Relaxed point defects in K2SnPt3Se6 (R-3m)

Each is one defect in a periodic cell, named by the atoms that it adds and removes. Nearby atoms may have rearranged, and its site needn't be the most stable one. Unless it was free, the lattice is the bulk crystal's, which may come from another functional.

One Se vacancy (K10Pt15Se29Sn5), relaxed in r2SCAN+rVV10:
59
Lattice="0 -8.6159 -6.3823 11.1924 -6.4619 0 -3.7308 -19.3857 0" pbc="T T T"
Pt 7.557 -27.612 -6.354
Pt 9.035 -25.062 -6.362
Pt -1.936 -24.684 -6.359
Sn 3.695 -15.092 -6.377
Pt 7.429 -15.124 -6.36
Pt 1.87 -11.824 -6.358
Sn 0.051 -21.585 -6.294
Sn 11.178 -15.059 -6.319
Se 5.821 -29.082 -5.191
Se -1.747 -16.343 -5.203
Se 1.746 -29.16 -5.114
Se 3.66 -25.678 -5.1
Se 5.412 -22.662 -5.09
Se -2.041 -22.54 -5.098
Se -0.153 -19.287 -5.112
Se 7.448 -19.263 -5.127
Se 1.639 -16.247 -5.056
Se 7.418 -32.084 -5.004
Se 2.026 -22.729 -5.027
Se 5.702 -16.298 -5.048
Se 9.153 -16.288 -5.026
Se 3.743 -12.747 -5.046
Se 2.028 -9.756 -5.008
K -0.063 -25.866 -3.868
K 3.702 -19.358 -3.905
K -0.058 -12.951 -3.922
K 7.434 -12.917 -3.908
K 7.334 -25.716 -3.76
K 3.695 -15.08 -2.555
K 7.473 -8.637 -2.566
K -0.05 -21.52 -2.494
K 7.425 -21.34 -2.454
K -0.22 -8.701 -2.423
Se 3.722 -21.731 -1.4
Se 1.671 -18.204 -1.392
Se 5.793 -18.126 -1.413
Se 7.391 -15.359 -1.414
Se -0.097 -15.213 -1.363
Se 5.393 -11.775 -1.402
Se 1.928 -11.741 -1.372
Se 9.466 -11.746 -1.416
Se 5.411 -24.706 -1.284
Se -1.751 -18.165 -1.276
Se 3.656 -8.816 -1.32
Se 1.711 -5.26 -1.335
Se 5.733 -5.344 -1.337
Se 0.013 -2.293 -1.319
Sn 3.762 -19.369 -0.095
Sn 7.451 -12.982 -0.099
Pt -0.035 -6.466 -0.059
Pt 1.867 -22.631 -0.039
Pt 5.587 -22.592 -0.024
Pt -0.009 -19.363 -0.003
Pt 1.804 -16.151 -0.04
Pt 5.506 -16.115 -0.049
Pt 3.688 -12.91 -0.038
Pt 1.752 -9.704 -0.008
Pt 5.555 -9.725 -0.038
Pt 9.318 -9.702 -0.038
